Relaxed surfaces of Zr3CuRu2In3 (P-62m)

Miller indices refer to the conventional cell with roughly a = 7.6 Å, c = 3.4 Å. A slab's termination, or an adsorbate's site, needn't be the most stable one. Unless it was free, the lattice is the bulk crystal's, which may come from another functional.

A (11-21) slab (5 Cu, 15 In, 10 Ru and 15 Zr atoms), relaxed in r2SCAN with the first 13 atoms held:
45
Lattice="8.2772 0 0 -2.0592 8.017 0 0 0 26.3469" pbc="T T F"
In 4.371 5.636 11.218
Cu 2.772 3.575 11.282
Ru 6.911 1.796 12.543
Ru 0.02 7.141 12.543
Zr 6.952 4.638 12.782
Zr 2.762 7.887 12.782
In 4.371 2.831 13.206
In 1.655 4.938 13.206
Zr 1.376 1.774 13.326
In 5.757 7.423 13.739
Cu 4.159 5.362 13.804
Ru 3.466 0.911 15.065
Ru 0.02 3.583 15.065
Ru 5.708 3.56 7.825
Ru 2.028 6.415 7.825
In 7.27 1.293 7.901
In -0.556 7.363 7.901
Zr 4.246 0.91 7.969
Zr -0.175 4.339 7.969
In 2.987 3.851 8.262
Zr 4.822 6.217 8.374
Cu 1.445 1.864 8.694
Ru 5.568 0.001 10.002
Ru -1.385 5.393 10.002
Zr 5.588 2.851 10.26
Zr 1.371 6.122 10.26
In 2.988 1.073 10.708
In 0.296 3.161 10.708
Zr 0.027 0.034 10.758
Zr 6.181 1.694 15.318
Zr 0.103 6.408 15.318
In 5.774 4.695 15.731
In 3.111 6.761 15.731
Zr 2.776 3.579 15.803
In 0.903 1.164 16.182
Cu 5.569 7.181 16.564
Ru 4.786 2.761 17.511
Ru 1.483 5.322 17.511
Zr 3.484 0.277 17.682
Zr -0.599 3.444 17.682
Zr 4.11 5.3 18.225
In 6.39 0.665 18.51
In -0.946 6.355 18.51
Cu 0.683 0.881 18.718
In 2.273 2.931 18.857

A (10-10) slab (4 Cu, 12 In, 8 Ru and 12 Zr atoms), relaxed in r2SCAN:
36
Lattice="3.3874 0 0 0 15.1047 0 0 0 28.0811" pbc="T T F"
In 1.694 2.115 7.242
Cu 0 0.17 7.597
Zr 0 4.553 7.908
In 1.694 13.89 9.03
In 1.694 6.766 9.094
Ru 1.694 3.803 9.649
Ru 1.694 11.258 9.873
Zr 0 1.348 10.16
Zr 0 9.134 10.248
Zr 0 5.339 11.381
Zr 0 12.759 11.391
Ru 1.694 7.559 11.841
Ru 1.694 15.052 11.764
In 1.694 2.754 12.285
In 1.694 10.304 12.416
Zr 0 0.739 14.041
Cu 0 3.743 14.041
In 1.694 5.734 14.041
Zr 0 8.213 14.041
Cu 0 11.383 14.041
In 1.694 13.358 14.041
In 1.694 10.304 15.666
In 1.694 2.754 15.796
Ru 1.694 7.559 16.24
Ru 1.694 15.052 16.317
Zr 0 5.339 16.7
Zr 0 12.759 16.69
Zr 0 9.134 17.833
Zr 0 1.348 17.921
Ru 1.694 11.258 18.208
Ru 1.694 3.803 18.432
In 1.694 6.766 18.987
In 1.694 13.89 19.051
Zr 0 4.553 20.173
Cu 0 0.17 20.484
In 1.694 2.115 20.84

A (21-31) slab (12 Cu, 36 In, 24 Ru and 36 Zr atoms), relaxed in r2SCAN with the first 42 atoms held:
108
Lattice="10.1457 0 0 1.0981 16.518 0 0 0 26.9812" pbc="T T F"
In 6.943 3.453 11.391
In 7.492 11.712 11.391
In 4.681 7.715 11.494
In 5.23 15.974 11.494
Ru 1.131 2.683 11.635
Ru 1.68 10.942 11.635
In 2.464 5.14 12.019
Cu 5.073 5.18 11.967
In 3.013 13.399 12.019
Cu 5.622 13.439 11.967
Zr 9.613 4.888 12.346
Ru 9.015 7.676 12.3
Zr 10.162 13.147 12.346
Ru 9.564 15.935 12.3
Zr 1.672 8.195 12.399
Zr 2.221 16.454 12.399
Zr 6.195 0.917 13.155
Zr 6.745 9.176 13.155
In 9.204 1.913 13.388
In 9.754 10.172 13.388
In 6.943 6.176 13.491
In 7.492 14.435 13.491
Ru 3.393 1.144 13.631
Ru 3.942 9.403 13.631
In 4.726 3.601 14.015
Cu 7.335 3.64 13.964
In 5.275 11.86 14.015
Cu 7.884 11.899 13.964
Zr 1.73 3.348 14.342
Ru 1.131 6.136 14.297
Zr 2.279 11.607 14.342
Ru 1.68 14.395 14.297
Zr 3.934 6.655 14.395
Zr 4.483 14.914 14.395
Zr 9.006 7.636 15.152
Zr 9.555 15.895 15.152
In 1.321 0.374 15.385
In 1.87 8.633 15.385
In 9.204 4.636 15.487
In 9.754 12.895 15.487
Ru 6.204 7.863 15.628
Ru 6.753 16.122 15.628
In 10.108 13.25 7.185
In 8.311 8.279 7.923
In 8.96 16.457 7.889
Cu 10.187 10.436 7.999
Ru 7.639 14.081 8.002
Cu 9.634 2.136 8.067
Ru 7.551 5.615 8.282
Zr 6.787 2.761 8.468
Zr 7.356 11.248 8.524
Zr 5.842 16.343 8.536
Ru 4.143 2.305 8.623
Zr 5.243 8.152 8.557
Ru 4.615 10.547 8.593
In 5.138 13.262 8.812
In 4.796 5.014 8.866
In 1.781 0.872 9.206
In 2.293 9.116 9.207
Zr 2.097 12.128 9.318
Zr 1.528 3.874 9.359
Ru 9.051 4.181 9.686
Ru 9.632 12.398 9.749
Cu 2.919 6.594 9.803
In 10.37 6.702 9.791
Cu 3.437 14.888 9.843
In 10.964 14.95 9.915
Ru 6.243 0.964 10.331
Ru 6.767 9.254 10.311
Zr 7.901 14.635 10.366
Zr 9.018 1.444 10.472
Zr 7.34 6.522 10.495
Zr 9.565 9.725 10.462
Zr 3.926 2.451 11.177
Zr 4.461 10.722 11.163
In 7.05 2.055 16.012
Cu 9.643 2.079 16.018
In 7.583 10.333 15.976
Cu 10.192 10.344 16.06
Ru 3.329 4.668 16.245
Zr 4.015 1.75 16.257
Zr 4.564 10.03 16.276
Ru 3.912 12.85 16.323
Zr 6.219 5.083 16.388
Zr 6.733 13.38 16.351
Zr 1.152 6.102 17.03
Zr 1.75 14.339 17.02
Ru 8.953 14.598 17.546
In 1.386 3.061 17.595
Ru 8.492 6.319 17.552
In 4.19 7.006 17.65
In 4.697 15.374 17.55
In 1.846 11.304 17.753
Cu 1.785 0.562 17.975
Cu 2.279 8.695 17.958
Zr 6.29 0.132 18.147
Zr 6.875 8.433 18.116
In 9.334 0.389 18.21
Zr 8.945 11.904 18.233
Zr 8.645 3.729 18.258
In 9.869 8.678 18.264
Ru 6.254 11.321 18.252
Ru 6.248 3.078 18.457
Zr 4.03 3.963 18.577
Zr 4.247 12.714 18.846
In 4.285 9.699 19.365
In 7.008 13.862 19.413
In 6.568 5.626 19.467

A (10-11) slab (4 Cu, 12 In, 8 Ru and 12 Zr atoms), relaxed in r2SCAN with the first 14 atoms held:
36
Lattice="7.5524 0 0 3.7762 7.3657 0 0 0 26.7468" pbc="T T F"
In 0.992 0.81 11.298
Ru 3.776 0.401 11.511
Zr 3.061 3.116 12.012
Cu 7.552 3.116 12.012
Ru 3.776 5.83 12.513
In 8.545 5.421 12.725
Zr 6.022 0.762 13.231
In 5.567 3.895 13.516
Zr 6.022 7.027 13.801
In 8.545 2.368 14.306
Ru 3.776 1.959 14.518
Zr 3.061 4.673 15.02
Cu 7.552 4.673 15.02
Ru 7.552 0.023 15.521
In 5.468 0.689 7.539
Zr 5.8 3.849 8.038
In 4.632 6.637 8.193
Ru 7.343 6.332 8.676
Cu 7.56 1.628 8.903
Zr 3.013 1.471 9.144
In 8.659 3.937 9.231
Ru 3.885 4.212 9.614
Zr 9.787 6.522 10.238
In 5.606 2.261 10.558
Zr 6.049 5.461 10.824
In 8.518 6.961 15.714
Zr 6.05 2.324 16.181
In 5.601 5.531 16.508
Zr 2.246 1.246 16.794
Ru 3.913 3.568 17.433
In 8.739 3.917 17.744
Zr 10.603 6.368 17.849
Cu 7.524 6.171 18.094
Ru 7.274 1.643 18.309
In 4.623 1.104 18.788
Zr 5.912 3.796 18.942

A (20-21) slab (5 Cu, 15 In, 10 Ru and 15 Zr atoms), relaxed in r2SCAN with the first 16 atoms held:
45
Lattice="7.5524 0 0 3.7762 9.4168 0 0 0 26.0329" pbc="T T F"
In 5.567 6.092 11.475
Zr 6.022 3.033 12.205
Ru 7.552 0.627 12.259
In 4.769 0.307 12.591
In 8.545 4.899 12.711
Zr 3.061 7.311 12.651
Cu 7.552 7.311 12.651
Ru 3.776 4.578 13.043
Zr 2.246 2.172 13.097
In 5.567 8.529 13.827
Ru 7.552 3.064 14.612
Zr 6.022 5.47 14.558
In 4.769 2.744 14.943
Cu 3.776 0.331 15.004
Zr 6.837 0.331 15.004
In 8.545 7.336 15.064
In 8.553 4.766 7.633
Zr 9.844 7.562 7.719
In 4.802 9.389 7.714
Ru 3.682 5.443 7.848
Cu 7.635 2.333 7.904
Zr 3.061 2.236 8.186
Zr 5.957 6.733 8.499
Ru 7.494 9.1 8.533
In 5.602 3.647 8.881
Zr 6.01 0.645 9.791
Ru 3.782 7.638 9.899
Cu 7.526 4.887 10.211
Zr 3.052 4.888 10.287
In 8.549 7.281 10.314
In 8.509 2.504 10.389
Ru 3.769 2.151 10.656
Zr 6.016 9.175 10.752
Zr 2.257 4.626 15.41
Ru 3.802 7.01 15.418
In 1.882 1.582 16.355
Zr 5.953 7.913 16.822
Ru 7.56 5.456 16.909
Zr 6.86 2.922 17.144
Cu 3.931 2.866 17.422
Ru 11.274 9.296 17.454
In 4.774 0.42 17.632
In 4.827 5.261 17.646
Zr 9.929 7.119 17.618
In 1.867 4.154 18.475

A (30-32) slab (8 Cu, 24 In, 16 Ru and 24 Zr atoms), relaxed in r2SCAN with the first 32 atoms held:
72
Lattice="7.5524 0 0 0 16.5645 0 0 0 24.9402" pbc="T T F"
Ru 3.776 1.395 10.464
Cu 0 4.156 10.464
Zr 3.061 4.156 10.464
Ru 3.776 6.917 10.464
In 1.791 12.438 10.464
In 0.992 6.553 10.747
Zr 2.246 9.306 10.753
Zr 6.022 8.328 11.513
In 4.769 11.081 11.518
In 5.567 5.195 11.801
Ru 0 10.717 11.801
Cu 3.776 13.478 11.801
Zr 6.837 13.478 11.801
Ru 0 16.238 11.801
Zr 6.022 2.063 12.09
In 4.769 15.874 12.084
Zr 2.246 1.085 12.85
In 0.992 3.838 12.856
Ru 3.776 3.474 13.139
Cu 0 6.234 13.139
Zr 3.061 6.234 13.139
Ru 3.776 8.995 13.139
In 1.791 14.517 13.139
In 0.992 8.631 13.422
Zr 2.246 11.384 13.428
Zr 6.022 10.406 14.188
In 4.769 13.159 14.193
Ru 0 1.752 14.476
In 5.567 7.273 14.476
Ru 0 12.795 14.476
Cu 3.776 15.556 14.476
Zr 6.837 15.556 14.476
In 0.85 16.177 7.344
In 1.827 10.297 7.714
Zr 2.004 13.458 7.743
Cu 0.09 2.022 7.775
In 0.969 4.483 7.844
Zr 2.982 1.844 8.024
Ru 3.513 15.985 8.031
Ru 3.69 4.991 8.127
Zr 2.338 7.206 8.263
In 4.78 9.087 8.613
In 5.601 3.124 8.922
Zr 5.905 6.269 8.925
In 4.908 13.779 8.999
Cu 3.818 11.475 9.051
Ru 0.018 8.664 9.201
Zr 6.9 11.305 9.245
Ru 0.093 14.172 9.196
Zr 6.021 0.019 9.407
Zr 2.247 15.576 10.222
In 0.952 1.796 10.257
In 4.728 1.351 14.683
Zr 6.023 4.136 14.718
Zr 2.245 3.128 15.534
Ru 3.869 5.54 15.745
Zr 3.123 8.407 15.695
Ru 3.795 11.048 15.739
In 1.132 5.933 15.941
Cu 0.042 8.237 15.889
In 1.825 0.023 16.018
Zr 2.129 13.443 16.015
In 1.004 10.624 16.327
Zr 6.114 12.506 16.677
Ru 7.466 14.721 16.813
Zr 6.759 1.303 16.917
Ru 7.289 3.727 16.909
In 4.745 15.229 17.097
Cu 3.866 1.125 17.165
Zr 5.78 6.254 17.198
In 5.603 9.415 17.226
In 4.626 3.534 17.596

A (30-31) slab (12 Cu, 36 In, 24 Ru and 36 Zr atoms), relaxed in r2SCAN:
108
Lattice="7.5524 0 0 0 24.17 0 0 0 25.9997" pbc="T T F"
Cu 5.934 22.759 7.298
In 0.968 21.924 7.878
Zr 3.376 23.848 7.894
In 4.773 9.863 7.95
Zr 6.176 19.962 8.064
Zr 2.291 7.889 8.155
In 5.753 1.352 8.324
In 1.08 5.087 8.435
In 1.88 13.389 8.473
In 4.79 17.237 8.454
Ru 3.809 21.476 8.512
Ru 3.728 5.86 8.613
Ru 7.479 17.801 8.641
Ru 7.473 9.449 8.677
Zr 6.016 7.232 9.012
Zr 2.122 19.249 8.992
Cu 0.191 2.825 9.329
Cu 3.945 14.904 9.278
Zr 3.069 2.731 9.536
Zr 6.822 14.831 9.526
In 4.781 12.481 9.624
In 0.939 0.386 9.673
Zr 2.24 10.603 9.887
Zr 5.966 22.66 9.915
In 5.604 4.218 9.972
In 1.831 16.275 10.011
Ru 3.807 0.329 10.323
Ru 3.792 8.338 10.289
Ru 0.026 12.418 10.284
Ru 0.034 20.385 10.262
In 0.99 7.981 10.739
In 4.765 20.023 10.656
Zr 6.116 9.983 10.801
Zr 2.303 22.064 10.767
Cu 0.01 5.595 10.927
Cu 3.755 17.689 10.985
Zr 3.124 5.703 11.134
Zr 6.883 17.768 11.156
Zr 6.134 1.424 11.526
Zr 2.272 13.485 11.573
In 4.757 15.446 11.713
In 1.011 3.378 11.764
Ru 3.827 3.095 12.001
Ru 0.03 15.151 12.021
In 5.645 7.114 12.081
Ru 3.792 11.143 12.055
In 1.844 19.189 12.08
Ru 0.048 23.241 12.079
Zr 2.172 0.742 12.643
In 0.975 10.962 12.59
Zr 6.002 12.847 12.606
In 4.758 23.072 12.621
Cu 0.052 8.54 13.049
Zr 3.076 8.55 13.005
Cu 3.828 20.635 12.951
Zr 6.853 20.625 12.994
Zr 5.948 4.264 13.357
In 0.982 6.103 13.379
Zr 2.226 16.329 13.393
In 4.751 18.214 13.41
Ru 3.824 5.934 13.921
In 5.621 9.986 13.919
Ru 0.016 18.032 13.945
In 1.868 22.062 13.919
Ru 0.051 1.91 13.999
Ru 3.807 14.025 13.978
In 4.787 1.627 14.236
In 0.981 13.729 14.287
Zr 6.048 15.69 14.427
Zr 2.358 3.581 14.474
Zr 3.107 11.408 14.844
Zr 6.9 23.473 14.866
Cu 7.531 11.487 15.015
Cu 3.786 23.58 15.073
Zr 6.079 7.111 15.233
Zr 2.34 19.192 15.199
In 0.989 9.153 15.344
In 4.766 21.194 15.261
Ru 0.031 4.676 15.676
Ru 3.811 8.791 15.737
Ru 3.803 16.757 15.715
Ru 0.016 20.837 15.71
In 1.828 0.788 16.028
In 5.608 12.9 15.988
Zr 2.19 6.515 16.085
Zr 6.016 18.572 16.113
In 4.715 4.619 16.327
In 1.005 16.694 16.376
Zr 6.845 2.274 16.463
Zr 3.045 14.345 16.474
Cu 3.967 2.18 16.671
Cu 0.169 14.271 16.722
Zr 5.898 9.926 17.008
Zr 2.239 21.944 16.988
Ru 3.696 19.727 17.322
Ru 3.703 11.374 17.359
Ru 7.504 23.316 17.386
Ru 0.033 7.7 17.488
In 1.014 11.938 17.545
In 5.656 15.786 17.527
In 4.856 24.088 17.565
In 1.977 3.653 17.675
Zr 6.067 21.286 17.845
Zr 2.4 9.213 17.936
In 0.997 19.312 18.05
Zr 7.153 5.327 18.106
In 4.744 7.252 18.122
Cu 2.157 6.417 18.701
